Relaxed structures from a DFT study of an interstitial O2 molecule in amorphous In-Ga oxide (In:Ga = 3:1)

They can include metastable forms and reference structures, such as a clean host or a free molecule. Learned potentials proposed many of the starting structures, and made any amorphous part.

A periodic cell (Ga18In54O110, net moment 2 μB), relaxed in r2SCAN:
182
Lattice="13.3473 0 0 0 13.3473 0 0 0 13.3473" pbc="T T T"
In 8.493 12.095 0.069
In 7.933 6.983 0.248
O 10.229 0.202 0.26
O 3.631 4.799 0.255
Ga 5.516 5.107 0.484
O 7.303 0.541 0.562
O 4.339 0.594 0.784
O 1.864 1.586 0.821
In 3.761 2.654 0.803
In 10.373 9.732 0.824
In 0.294 10.935 0.81
O 5.792 3.333 0.905
In 1.913 5.786 1.113
In 3.071 9.063 1.222
O 6.916 11.089 1.173
O 9.361 5.911 1.261
O 0.058 6.817 1.288
O 11.553 3.854 1.425
In 0.075 2.514 1.498
O 6.301 6.402 1.529
In 2.576 13.09 1.616
O 8.872 8.549 1.71
O 9.544 11.529 1.849
In 7.423 2.289 1.869
O 5.06 9.259 1.981
O 3.237 11.116 1.973
O 11.972 10.046 2.096
O 3.12 7.122 2.235
O 1.251 9.421 2.166
Ga 10.384 13.29 2.174
O 11.833 1.288 2.374
O 1.026 4.382 2.435
O 0.741 12.241 2.453
Ga 9.529 7.073 2.698
O 9.094 1.146 2.788
In 12.449 5.308 2.771
In 8.01 10.291 2.844
O 3.622 2.992 2.925
In 12.981 8.279 2.862
O 8.439 3.785 3.002
O 11.304 7.069 2.982
In 5.063 11.26 2.992
In 5.524 7.496 3.099
In 10.37 2.76 3.226
O 0.988 1.836 3.394
O 3.901 13.257 3.465
O 6.322 1.612 3.589
Ga 4.513 1.65 3.735
O 11.318 12.488 3.699
In 13.118 0.279 3.846
Ga 11.427 10.695 3.849
In 1.778 10.813 3.753
O 6.865 8.897 3.935
O 6.842 11.747 3.858
Ga 7.578 5.08 3.979
O 5.801 5.561 4.108
O 8.461 6.714 4.114
In 1.966 3.427 4.23
O 11.794 3.9 4.185
O 0.348 6.643 4.237
In 2.41 7.047 4.194
O 9.698 10.035 4.178
O 12.972 9.815 4.495
O 3.794 10.88 4.728
In 7.093 0.174 4.905
O 4.287 7.694 4.906
O 2.031 9.017 5.036
O 1.449 12.494 5.084
O 2.758 5.209 5.164
O 10.859 7.365 5.426
O 3.815 1.733 5.523
O 10.084 2.129 5.536
In 3.541 12.855 5.62
O 7.951 4.542 5.692
In 7.508 8.117 5.706
O 11.09 8.525 5.693
O 12.464 0.808 5.814
Ga 3.941 9.352 5.76
Ga 9.317 10.908 5.753
In 4.732 5.664 5.927
O 8.734 12.641 5.856
Ga 8.569 2.926 6.145
In 11.989 3.024 6.14
O 0.717 3.56 6.079
Ga 0.518 9.191 6.093
In 0.267 5.706 6.206
O 11.021 11.256 6.299
O 5.542 12.835 6.285
O 7.162 1.747 6.424
In 10.604 0.119 6.535
O 5.712 9.515 6.495
O 11.642 5.193 6.697
O 8.303 9.849 6.842
O 6.285 6.852 6.861
In 0.463 12.699 6.897
O 0.335 7.658 7.067
In 4.988 2.186 7.165
O 8.925 7.035 7.256
O 0.359 10.552 7.287
O 5.475 4.232 7.43
In 6.468 11.27 7.4
O 3.301 9.305 7.539
In 7.626 5.347 7.618
Ga 10.654 6.39 7.622
O 2.665 12.374 7.726
O 3.822 6.441 7.785
O 8.704 3.465 7.947
O 0.972 1.083 8.022
O 0.887 5.228 8.182
O 11.173 8.127 8.247
In 5.132 8.269 8.173
In 11.802 10.618 8.171
O 12.104 12.706 8.181
O 11.909 2.64 8.29
In 1.273 3.184 8.29
O 9.694 0.753 8.359
In 7.757 1.438 8.533
O 3.218 2.235 8.595
In 8.97 8.776 8.621
Ga 3.219 10.793 8.633
Ga 2.283 6.231 8.761
O 5.76 1.343 8.89
O 7.44 12.475 8.88
Ga 2.447 0.418 9.03
O 5.015 11.097 8.957
O 10.273 5.47 9.211
In 13.055 7.908 9.169
O 6.954 8.809 9.157
In 4.948 5.239 9.326
O 10.02 10.602 9.332
In 10.32 3.362 9.426
In 12.645 0.942 9.452
O 7.068 5.783 9.614
O 1.64 7.604 9.739
In 9.482 12.562 9.791
O 2.94 4.88 9.892
O 12.668 9.883 10.057
O 4.65 7.458 10.163
O 2.471 10.307 10.224
In 5.723 12.602 10.24
O 0.53 2.615 10.323
O 3.64 0.142 10.419
O 8.483 2.633 10.382
O 0.963 13.123 10.359
In 4.517 2.108 10.494
O 9.493 8.072 10.54
O 5.527 3.857 10.747
Ga 10.427 6.489 10.747
O 11.129 0.275 10.752
In 6.691 7.567 10.799
O 12.264 6.835 10.864
In 2.873 8.403 11.202
In 10.827 9.64 11.172
In 0.837 11.139 11.23
In 7.519 4.366 11.252
O 11.144 3.636 11.481
O 8.341 12.896 11.453
O 6.034 1.035 11.581
Ga 12.858 3.126 11.786
In 2.342 4.552 11.797
O 9.231 5.674 11.91
O 3.067 2.528 11.987
In 1.694 0.848 12.106
In 8.179 1.464 12.123
O 5.63 11.745 12.199
O 6.5 5.821 12.381
O 1.9 6.655 12.422
Ga 11.665 0.011 12.494
O 7.182 8.567 12.5
O 9.554 10.571 12.478
In 13.277 7.564 12.623
O 1.055 9.425 12.634
O 12.406 11.633 12.56
O 12.913 1.438 12.722
O 4.039 8.936 12.774
O 0.613 4.093 12.909
O 11.458 8.54 12.865
O 1.712 12.267 13.039
Ga 5.683 0.01 13.114
O 8.391 3.205 13.211
In 10.135 4.363 13.339
In 5.803 9.909 13.263

A periodic cell (Ga18In54O110, net moment 2 μB), relaxed in HSE06:
182
Lattice="13.3473 0 0 0 13.3473 0 0 0 13.3473" pbc="T T T"
In 8.534 12.105 0.069
O 10.275 0.179 0.264
O 3.619 4.78 0.271
In 7.9 6.97 0.255
Ga 5.509 5.09 0.494
O 7.303 0.538 0.562
O 4.339 0.592 0.787
O 1.863 1.583 0.849
In 3.756 2.644 0.831
In 10.37 9.72 0.801
In 0.313 10.938 0.81
O 5.78 3.325 0.939
In 1.908 5.807 1.105
O 6.989 11.042 1.112
O 9.333 5.907 1.246
O 0.059 6.827 1.276
In 3.088 9.067 1.253
O 11.546 3.867 1.41
In 0.073 2.52 1.502
O 6.257 6.422 1.516
In 2.595 13.078 1.621
O 8.887 8.545 1.702
O 9.573 11.52 1.844
In 7.418 2.272 1.888
O 5.073 9.268 1.998
O 3.243 11.11 2.002
O 11.981 10.027 2.056
O 3.091 7.133 2.239
O 1.255 9.43 2.168
Ga 10.411 13.297 2.163
O 11.85 1.305 2.374
O 1.016 4.398 2.412
O 0.76 12.243 2.455
O 9.125 1.167 2.747
Ga 9.535 7.064 2.681
In 12.442 5.305 2.763
In 12.987 8.271 2.848
In 8.02 10.298 2.824
O 3.615 2.963 2.954
O 8.425 3.775 3.009
O 11.312 7.061 2.955
In 5.042 11.239 3.038
In 5.551 7.509 3.115
In 10.368 2.769 3.215
O 0.957 1.877 3.411
O 3.892 13.245 3.483
O 6.322 1.577 3.601
O 11.359 12.482 3.66
In 13.129 0.291 3.84
Ga 4.515 1.628 3.762
Ga 11.42 10.691 3.779
In 1.773 10.816 3.758
O 6.836 11.763 3.79
O 6.894 8.9 3.941
Ga 7.595 5.083 3.996
O 5.825 5.592 4.122
O 8.478 6.711 4.106
In 1.947 3.466 4.205
O 11.766 3.913 4.178
O 0.356 6.632 4.24
In 2.406 7.052 4.196
O 9.7 10.07 4.171
O 12.929 9.785 4.48
O 3.779 10.867 4.748
In 7.064 0.141 4.929
O 4.276 7.703 4.898
O 2.009 9.021 5.034
O 2.786 5.211 5.135
O 1.456 12.492 5.089
O 10.903 7.393 5.419
O 3.867 1.676 5.563
O 10.079 2.139 5.55
In 3.551 12.836 5.642
O 7.946 4.529 5.704
In 7.503 8.126 5.715
O 11.008 8.54 5.723
O 12.452 0.805 5.799
Ga 3.929 9.342 5.776
Ga 9.321 10.924 5.752
O 8.748 12.658 5.808
In 4.736 5.681 5.923
In 11.98 3.033 6.13
O 0.701 3.58 6.063
Ga 0.489 9.195 6.08
Ga 8.557 2.913 6.161
In 0.251 5.719 6.218
O 5.558 12.743 6.277
O 7.152 1.733 6.435
O 10.989 11.291 6.355
In 10.598 0.134 6.543
O 5.704 9.498 6.509
O 11.647 5.194 6.71
O 8.305 9.85 6.833
O 6.293 6.853 6.855
In 0.461 12.717 6.883
O 0.317 7.669 7.067
In 4.99 2.218 7.188
O 8.931 7.025 7.26
O 0.331 10.566 7.257
O 5.46 4.25 7.419
In 6.461 11.231 7.443
O 3.304 9.3 7.548
In 7.626 5.352 7.613
Ga 10.654 6.376 7.646
O 2.665 12.371 7.733
O 3.839 6.443 7.803
O 0.982 1.091 8.013
O 8.681 3.462 7.958
O 0.951 5.219 8.153
In 5.133 8.262 8.18
In 11.808 10.671 8.191
O 12.138 12.733 8.18
O 11.844 2.607 8.268
In 1.287 3.182 8.266
O 11.173 8.099 8.262
O 9.652 0.7 8.355
In 7.747 1.429 8.538
O 3.214 2.251 8.608
In 8.985 8.772 8.61
Ga 3.21 10.787 8.638
Ga 2.3 6.244 8.786
O 5.762 1.364 8.887
O 7.408 12.452 8.918
Ga 2.447 0.423 9.033
O 5.004 11.065 8.978
O 6.97 8.79 9.14
O 10.275 5.455 9.224
In 13.057 7.935 9.169
In 4.952 5.227 9.323
O 10.021 10.605 9.332
In 12.654 0.961 9.447
In 10.307 3.361 9.432
O 7.05 5.785 9.608
O 1.634 7.613 9.748
In 9.467 12.55 9.811
O 2.965 4.922 9.935
O 12.659 9.898 10.047
O 4.651 7.492 10.171
O 2.45 10.308 10.225
O 0.489 2.651 10.271
In 5.694 12.578 10.251
O 3.672 0.134 10.383
O 8.476 2.635 10.384
O 0.99 13.156 10.378
In 4.519 2.096 10.503
O 9.499 8.069 10.525
O 11.151 0.251 10.732
O 5.542 3.837 10.72
Ga 10.433 6.489 10.747
In 6.686 7.568 10.782
O 12.267 6.855 10.86
In 7.521 4.373 11.24
In 2.868 8.416 11.216
In 10.826 9.62 11.154
In 0.845 11.157 11.238
O 11.138 3.63 11.482
O 8.368 12.921 11.476
O 6.023 1.016 11.585
Ga 12.858 3.136 11.766
In 2.353 4.544 11.814
O 9.233 5.664 11.898
O 3.06 2.508 11.99
In 1.683 0.849 12.145
In 8.125 1.478 12.115
O 5.613 11.74 12.206
O 6.499 5.79 12.391
O 1.898 6.66 12.43
Ga 11.684 0.013 12.473
O 7.155 8.535 12.492
O 9.6 10.594 12.46
In 13.279 7.577 12.619
O 1.039 9.436 12.623
O 12.464 11.661 12.56
O 12.929 1.447 12.699
O 11.457 8.54 12.846
O 4.017 8.973 12.793
O 0.62 4.089 12.883
O 1.742 12.273 13.054
Ga 5.686 13.344 13.125
O 8.381 3.2 13.201
In 10.116 4.354 13.331
In 5.807 9.905 13.257

A periodic cell (Ga18In54O110, charge -1, net moment 1 μB), relaxed in r2SCAN:
182
Lattice="13.3473 0 0 0 13.3473 0 0 0 13.3473" pbc="T T T"
In 10.146 4.498 0.047
In 8.554 12.087 0.143
O 10.276 0.189 0.34
O 3.657 4.816 0.307
In 7.949 7.006 0.339
Ga 5.528 5.142 0.54
O 7.351 0.553 0.611
O 4.368 0.618 0.81
In 3.793 2.676 0.836
In 0.139 10.828 0.811
O 1.879 1.644 0.865
O 5.829 3.367 0.946
In 10.413 9.672 0.972
In 3.022 9.118 1.147
In 1.952 5.806 1.187
O 6.951 11.109 1.251
O 0.132 6.873 1.436
O 11.554 3.876 1.484
O 9.112 5.763 1.509
O 6.235 6.494 1.544
In 0.077 2.54 1.569
In 2.558 13.094 1.568
In 7.467 2.322 1.91
O 8.87 8.553 1.871
O 5.03 9.319 2.015
O 3.24 11.146 1.975
O 9.557 11.531 1.953
O 1.209 9.444 2.227
O 3.149 7.191 2.268
Ga 10.406 13.267 2.271
O 11.843 1.276 2.433
O 11.901 10.05 2.355
O 0.712 12.228 2.408
O 1.043 4.39 2.481
In 12.475 5.329 2.83
Ga 9.506 7.039 2.82
O 9.111 1.131 2.876
O 3.636 3.029 2.952
In 12.948 8.295 3.026
In 8.032 10.318 2.954
In 5.088 11.297 2.994
O 11.278 7.033 3.125
In 5.491 7.557 3.133
O 8.418 3.716 3.22
In 10.389 2.766 3.274
O 1 1.849 3.451
O 3.885 13.275 3.471
O 6.311 1.619 3.589
Ga 4.505 1.662 3.74
In 1.845 10.853 3.718
O 11.326 12.479 3.821
In 13.145 0.262 3.866
O 6.844 11.788 3.929
O 6.835 8.938 4.001
Ga 7.579 5.12 4.063
O 5.803 5.604 4.133
Ga 11.386 10.677 4.108
O 11.853 3.874 4.211
In 2.425 7.11 4.218
In 1.987 3.454 4.274
O 0.387 6.651 4.303
O 8.462 6.75 4.264
O 9.643 9.988 4.378
O 12.793 9.621 4.742
O 3.84 10.922 4.75
In 7.14 0.244 4.916
O 4.291 7.739 4.962
O 2.034 9.099 5.048
O 1.446 12.487 5.084
O 2.78 5.257 5.181
O 3.814 1.764 5.536
O 10.117 2.197 5.599
In 3.557 12.889 5.627
O 12.501 0.855 5.838
O 7.938 4.618 5.793
In 7.555 8.199 5.767
Ga 3.974 9.402 5.795
Ga 9.294 10.963 5.89
O 8.746 12.704 5.92
In 4.755 5.712 5.96
O 0.758 3.615 6.134
Ga 8.604 3.01 6.195
In 12.035 3.087 6.169
Ga 0.573 9.226 6.19
In 0.335 5.767 6.262
O 11.038 11.29 6.332
O 5.559 12.936 6.32
O 7.213 1.811 6.449
In 10.638 0.181 6.544
O 5.739 9.577 6.547
O 11.649 5.408 6.57
O 6.322 6.911 6.91
In 0.494 12.757 6.924
O 8.276 9.962 7.014
In 5.023 2.201 7.164
O 0.497 7.696 7.182
O 8.993 7.205 7.287
O 0.417 10.627 7.343
O 5.447 4.254 7.423
In 6.49 11.369 7.42
Ga 10.746 6.606 7.561
O 3.327 9.354 7.565
In 7.725 5.482 7.68
O 2.709 12.435 7.726
O 3.835 6.494 7.808
O 1.001 1.149 8.032
O 8.755 3.561 8.009
O 11.29 8.355 8.123
O 0.9 5.273 8.247
In 5.184 8.327 8.225
In 11.847 10.666 8.207
O 12.123 12.771 8.211
O 11.942 2.755 8.312
In 1.331 3.246 8.343
O 9.73 0.817 8.364
In 7.805 1.519 8.576
O 3.25 2.272 8.636
Ga 3.267 10.855 8.637
Ga 2.297 6.309 8.797
In 9.015 8.897 8.772
O 5.813 1.445 8.909
O 7.472 12.554 8.94
O 5.073 11.112 8.979
Ga 2.487 0.472 9.051
O 10.416 5.636 9.163
In 13.107 8.027 9.231
In 4.952 5.233 9.296
O 7.004 8.776 9.289
O 10.113 10.712 9.442
In 12.673 1.027 9.46
In 10.367 3.507 9.467
O 7.05 5.805 9.638
O 1.677 7.651 9.828
In 9.539 12.665 9.822
O 2.949 4.921 9.907
O 12.796 10.004 10.105
O 4.633 7.487 10.175
O 2.551 10.386 10.241
In 5.768 12.608 10.293
O 3.739 0.146 10.385
O 0.552 2.671 10.372
O 8.536 2.656 10.432
O 1.035 13.232 10.36
In 4.567 2.117 10.53
O 9.764 8.225 10.606
O 11.14 0.463 10.794
O 5.516 3.901 10.786
Ga 10.482 6.538 10.782
O 12.302 7.058 10.948
In 6.601 7.542 10.917
In 7.514 4.374 11.262
In 2.917 8.488 11.256
In 11.04 9.825 11.317
In 0.988 11.259 11.297
O 11.196 3.792 11.485
O 8.441 12.901 11.531
O 6.102 1.056 11.617
Ga 12.887 3.245 11.823
In 2.402 4.621 11.835
O 9.193 5.624 11.797
O 3.103 2.568 12.009
In 1.663 0.971 12.137
In 8.26 1.48 12.186
O 5.688 11.761 12.256
O 6.525 5.831 12.433
Ga 11.69 0.145 12.531
O 1.943 6.686 12.511
O 7.252 8.581 12.547
O 12.517 11.832 12.492
O 9.618 10.512 12.621
O 1.416 9.459 12.719
O 12.913 1.576 12.793
In 0.011 7.617 12.754
O 4.196 8.843 12.798
O 0.664 4.183 12.936
O 1.78 12.378 13.008
O 12.156 9.304 13.121
Ga 5.734 0.039 13.157
O 10.243 7.55 13.248
O 8.478 3.193 13.312
O 11.201 6.637 13.292
In 5.868 9.913 13.334

A periodic cell (Ga18In54O110, charge -1, net moment 1 μB), relaxed in HSE06:
182
Lattice="13.3473 0 0 0 13.3473 0 0 0 13.3473" pbc="T T T"
O 8.491 3.16 0.001
In 10.126 4.476 0.039
In 8.596 12.106 0.141
O 3.649 4.827 0.321
O 10.35 0.132 0.357
In 7.918 7.009 0.351
Ga 5.532 5.139 0.536
O 7.351 0.55 0.611
O 4.404 0.648 0.876
O 1.889 1.672 0.881
In 3.795 2.688 0.87
In 10.388 9.668 0.938
In 0.091 10.742 0.885
O 5.824 3.376 0.971
In 1.946 5.838 1.186
In 3.01 9.137 1.161
O 7.029 11.064 1.186
O 0.122 6.88 1.433
O 11.554 3.874 1.465
O 9.093 5.766 1.487
O 6.195 6.522 1.524
In 2.576 13.086 1.52
In 0.077 2.527 1.576
In 7.47 2.304 1.926
O 8.884 8.542 1.862
O 9.578 11.511 1.948
O 5.031 9.34 2.022
O 3.232 11.143 1.992
O 3.123 7.214 2.272
O 1.202 9.427 2.29
O 11.883 9.985 2.336
Ga 10.441 13.258 2.265
O 11.868 1.281 2.442
O 0.74 12.224 2.38
O 1.037 4.4 2.451
O 9.15 1.139 2.836
In 12.466 5.305 2.815
Ga 9.507 7.024 2.809
In 8.029 10.321 2.93
O 3.64 3.005 2.989
In 5.056 11.286 3.034
O 11.277 6.992 3.117
In 5.495 7.575 3.134
In 12.937 8.257 3.057
O 8.415 3.713 3.217
In 10.387 2.761 3.262
O 0.977 1.884 3.472
O 3.88 13.251 3.5
O 6.32 1.589 3.605
In 1.855 10.87 3.722
Ga 4.512 1.629 3.755
O 11.386 12.444 3.77
In 13.168 0.261 3.856
O 6.835 11.802 3.859
O 6.852 8.934 3.995
Ga 7.587 5.116 4.072
O 5.822 5.639 4.137
Ga 11.367 10.652 4.073
In 1.975 3.49 4.246
O 11.823 3.875 4.204
In 2.416 7.124 4.221
O 0.395 6.628 4.312
O 8.473 6.741 4.261
O 9.626 10.014 4.373
O 12.72 9.566 4.756
O 3.82 10.907 4.77
In 7.1 0.206 4.949
O 4.275 7.753 4.952
O 2.002 9.103 5.06
O 1.443 12.485 5.083
O 2.801 5.264 5.15
O 3.871 1.704 5.57
O 10.112 2.196 5.625
In 3.569 12.87 5.652
O 12.483 0.84 5.818
O 7.928 4.596 5.797
In 7.546 8.197 5.757
Ga 3.949 9.394 5.818
In 4.753 5.736 5.947
Ga 9.286 10.981 5.887
O 8.761 12.723 5.88
In 12.035 3.07 6.149
O 0.742 3.629 6.114
Ga 8.593 2.993 6.212
Ga 0.531 9.22 6.186
In 0.317 5.772 6.277
O 5.578 12.836 6.321
O 11.01 11.312 6.365
O 7.204 1.795 6.465
In 10.632 0.188 6.57
O 11.651 5.409 6.58
O 5.718 9.56 6.562
O 6.327 6.913 6.897
In 0.482 12.759 6.908
O 8.261 9.963 6.991
In 5.023 2.246 7.179
O 0.476 7.698 7.194
O 8.994 7.199 7.28
O 0.38 10.633 7.321
O 5.423 4.282 7.404
In 6.474 11.323 7.476
Ga 10.75 6.611 7.563
O 3.32 9.351 7.584
In 7.725 5.489 7.66
O 2.704 12.422 7.729
O 3.846 6.507 7.819
O 1.004 1.145 8.007
O 8.738 3.563 8.019
O 11.283 8.348 8.135
O 0.962 5.254 8.221
In 5.179 8.32 8.228
In 11.838 10.702 8.225
O 12.135 12.791 8.196
O 11.905 2.719 8.295
In 1.326 3.229 8.31
O 9.698 0.767 8.392
In 7.797 1.498 8.583
O 3.236 2.292 8.635
In 9.009 8.895 8.739
Ga 3.247 10.846 8.657
Ga 2.308 6.324 8.814
O 5.818 1.492 8.9
Ga 2.485 0.478 9.037
O 5.049 11.082 9.015
O 7.434 12.537 8.984
O 10.431 5.625 9.154
In 13.111 8.074 9.235
In 4.956 5.237 9.28
O 7.005 8.777 9.266
O 10.087 10.703 9.429
In 12.686 1.018 9.461
In 10.363 3.508 9.456
O 7.039 5.828 9.612
O 1.665 7.654 9.843
In 9.53 12.643 9.865
O 2.984 4.983 9.951
O 12.763 10.021 10.104
O 4.64 7.527 10.184
O 3.771 0.161 10.329
O 0.536 2.678 10.334
O 2.513 10.374 10.255
In 5.735 12.585 10.318
O 8.524 2.668 10.435
O 1.06 13.263 10.355
In 4.572 2.123 10.523
O 9.712 8.194 10.575
O 5.538 3.898 10.743
O 11.207 0.357 10.801
Ga 10.474 6.529 10.762
O 12.274 7.117 10.949
In 6.607 7.561 10.897
In 7.517 4.404 11.209
In 2.916 8.492 11.266
In 11.014 9.737 11.274
In 1.068 11.326 11.386
O 11.194 3.77 11.465
O 6.073 1.05 11.629
O 8.456 12.943 11.558
Ga 12.893 3.261 11.796
In 2.425 4.646 11.85
O 9.209 5.587 11.773
O 3.126 2.595 12.009
In 1.68 1.04 12.126
In 8.178 1.51 12.177
O 5.659 11.771 12.274
O 6.539 5.817 12.429
Ga 11.75 0.13 12.549
O 1.936 6.73 12.527
O 7.226 8.565 12.544
O 9.674 10.549 12.582
O 12.695 11.887 12.614
O 12.939 1.602 12.781
In 13.345 7.622 12.761
O 4.169 8.888 12.809
O 1.411 9.514 12.803
O 0.669 4.224 12.873
O 2.014 12.495 12.91
O 12.129 9.294 13.09
Ga 5.724 0.039 13.181
O 10.234 7.521 13.224
O 11.174 6.628 13.292
In 5.86 9.919 13.331

A periodic cell (Ga18In54O110, charge -2), relaxed in r2SCAN:
182
Lattice="13.3473 0 0 0 13.3473 0 0 0 13.3473" pbc="T T T"
O 11.208 6.428 0.033
O 8.592 3.054 0.102
In 10.156 4.469 0.067
In 8.629 12.032 0.127
In 8.034 6.98 0.245
O 3.666 4.86 0.283
O 10.325 0.129 0.359
Ga 5.554 5.175 0.508
O 7.366 0.5 0.608
In 3.825 2.705 0.82
In 10.434 9.434 0.842
O 4.433 0.66 0.871
O 1.897 1.717 0.852
O 5.86 3.4 0.91
In 0.102 10.646 0.851
In 3.025 9.134 1.104
In 1.984 5.809 1.217
O 7.016 11.05 1.176
O 11.576 3.798 1.502
O 9.052 5.699 1.519
O 6.262 6.549 1.469
O 0.145 6.8 1.502
In 2.568 13.108 1.486
In 0.07 2.483 1.605
In 7.496 2.29 1.895
O 8.879 8.49 1.851
O 3.243 11.157 1.945
O 9.604 11.448 1.934
O 5.028 9.335 1.977
O 3.181 7.193 2.272
O 1.226 9.366 2.288
O 11.866 9.902 2.296
O 0.729 12.187 2.34
Ga 10.412 13.191 2.28
O 11.845 1.217 2.461
O 1.056 4.346 2.462
In 12.466 5.268 2.815
Ga 9.506 6.974 2.796
O 9.116 1.044 2.925
O 3.654 3.027 2.938
In 8.055 10.278 2.897
In 5.089 11.293 2.974
In 5.487 7.55 3.078
In 12.946 8.213 3.067
O 11.266 6.957 3.178
In 10.398 2.697 3.291
O 8.437 3.653 3.263
O 1.009 1.807 3.471
O 3.881 13.258 3.461
O 6.316 1.612 3.561
Ga 4.51 1.64 3.703
In 1.872 10.849 3.678
O 11.369 12.384 3.791
In 13.165 0.193 3.853
O 6.867 11.783 3.855
Ga 7.593 5.094 4.039
O 6.824 8.933 3.958
Ga 11.358 10.585 4.021
O 5.819 5.592 4.074
O 11.853 3.832 4.227
In 2.426 7.096 4.219
In 1.999 3.432 4.263
O 0.4 6.595 4.323
O 8.457 6.729 4.252
O 9.627 9.945 4.374
O 12.737 9.553 4.744
O 3.84 10.909 4.723
In 7.175 0.232 4.86
O 4.296 7.733 4.93
O 2.023 9.091 5.038
O 2.822 5.223 5.126
O 1.439 12.456 5.061
O 3.818 1.754 5.509
O 10.118 2.167 5.627
In 3.56 12.881 5.602
In 7.539 8.184 5.718
O 12.491 0.819 5.816
O 7.918 4.598 5.782
Ga 3.957 9.39 5.769
In 4.768 5.695 5.904
Ga 9.298 10.952 5.867
O 8.748 12.692 5.904
O 0.758 3.617 6.13
Ga 8.601 2.997 6.188
In 12.046 3.037 6.178
Ga 0.56 9.214 6.174
In 0.265 5.752 6.273
O 5.572 12.919 6.271
O 7.222 1.783 6.427
O 11.015 11.284 6.363
O 5.713 9.572 6.518
In 10.638 0.149 6.571
O 11.598 5.376 6.621
O 6.305 6.903 6.871
In 0.493 12.746 6.91
O 8.235 9.963 6.962
In 5.04 2.195 7.128
O 0.527 7.68 7.173
O 8.97 7.208 7.257
O 0.409 10.619 7.317
O 5.431 4.251 7.381
In 6.472 11.362 7.4
O 3.3 9.349 7.54
Ga 10.711 6.594 7.615
In 7.719 5.484 7.653
O 3.794 6.49 7.746
O 2.695 12.429 7.69
O 0.992 1.162 7.998
O 8.735 3.542 8.008
O 11.293 8.338 8.093
In 5.147 8.314 8.187
In 11.847 10.66 8.214
O 12.133 12.767 8.2
O 11.934 2.741 8.332
In 1.34 3.25 8.34
O 0.86 5.266 8.25
O 9.74 0.777 8.401
In 7.814 1.476 8.565
O 3.249 2.276 8.607
Ga 3.242 10.847 8.615
In 8.942 8.913 8.707
Ga 2.264 6.33 8.751
O 5.822 1.46 8.879
O 5.045 11.119 8.948
O 7.46 12.533 8.943
Ga 2.48 0.474 9.012
In 4.909 5.248 9.234
O 10.315 5.649 9.211
In 13.097 8.03 9.208
O 6.931 8.798 9.255
O 10.086 10.679 9.406
In 12.671 1.007 9.463
In 10.348 3.529 9.468
O 7.003 5.83 9.582
O 1.647 7.626 9.84
O 2.913 4.931 9.866
In 9.554 12.618 9.857
O 4.58 7.463 10.131
O 12.783 9.989 10.078
O 2.529 10.37 10.216
O 3.76 0.149 10.313
In 5.753 12.584 10.29
O 1.05 13.246 10.312
O 0.571 2.638 10.396
O 8.504 2.634 10.438
In 4.57 2.107 10.498
O 9.617 8.208 10.511
O 5.475 3.911 10.717
O 11.199 0.354 10.829
Ga 10.358 6.565 10.88
O 12.193 7.079 10.874
In 6.534 7.563 10.894
In 7.456 4.38 11.146
In 11.05 9.636 11.236
In 2.851 8.497 11.284
In 1.131 11.358 11.399
O 11.167 3.724 11.467
O 8.436 12.878 11.542
O 6.09 1.045 11.616
Ga 12.87 3.262 11.813
In 2.418 4.698 11.814
O 9.118 5.495 11.789
O 3.136 2.647 11.986
In 1.664 1.111 12.069
In 8.249 1.466 12.196
O 5.638 11.747 12.25
O 6.506 5.832 12.369
O 1.883 6.765 12.542
O 7.281 8.58 12.497
Ga 11.757 0.105 12.576
O 9.764 10.507 12.571
O 12.714 11.869 12.62
O 12.919 1.61 12.815
O 0.612 4.342 12.816
In 13.137 7.256 12.774
O 4.237 8.741 12.763
O 1.578 9.689 12.827
O 10.233 7.459 12.942
O 2.077 12.597 12.85
O 12.252 9.166 13.049
Ga 5.737 0.018 13.163
In 5.87 9.88 13.301
